Relaxed point defects in SrB4O7 (Pmn21)

Each is one defect in a periodic cell, named by the atoms that it adds and removes. Nearby atoms may have rearranged, and its site needn't be the most stable one. Unless it was free, the lattice is the bulk crystal's, which may come from another functional.

One interstitial H atom (B16HO28Sr4, net moment 1 μB), relaxed in r2SCAN with the lattice free:
49
Lattice="0 4.4528 -4.2499 0 0.0058 8.5059 10.7883 -0.0145 -21.2648" pbc="T T T"
B 9.485 3.628 -19.115
O 9.355 3.375 -17.691
O 6.987 3.781 -17.235
B 8.146 2.967 -17.081
O 8.428 2.748 -15.575
O 9.261 0.583 -15.145
B 8.089 1.385 -14.965
B 9.488 3.626 -14.86
O 7.776 1.609 -13.453
O 9.372 3.358 -13.44
O 7.025 3.832 -13.106
B 8.138 2.986 -12.849
B 6.733 0.726 -12.72
H 5.397 2.673 -12.616
O 6.843 1.012 -11.312
O 8.408 2.775 -11.333
O 9.236 0.583 -10.9
B 8.072 1.404 -10.716
Sr 5.397 3.197 -10.509
O 7.783 1.632 -9.205
O 5.397 1.136 -8.919
O 3.807 3.787 -8.729
B 4.066 0.739 -8.484
B 6.728 0.739 -8.484
O 3.919 0.97 -7.062
O 6.875 0.97 -7.062
O 2.366 2.754 -7.07
B 2.705 1.39 -6.459
Sr 5.397 3.16 -6.47
O 3.018 1.615 -4.948
O 1.422 3.364 -4.934
O 5.397 1.014 -4.744
O 3.769 3.838 -4.6
B 2.656 2.992 -4.343
B 4.061 0.732 -4.214
O 3.951 1.018 -2.806
O 2.386 2.78 -2.827
O 0.006 3.234 -2.576
O 1.558 0.589 -2.394
B 2.722 1.41 -2.21
B 1.309 3.639 -2.103
O 3.011 1.638 -0.699
O 1.439 3.387 -0.679
Sr 0 1.221 -0.074
B 2.648 2.978 -0.069
O 0 3.237 1.677
O 1.533 0.595 1.867
B 1.306 3.638 2.152
Sr 0.006 1.224 4.179
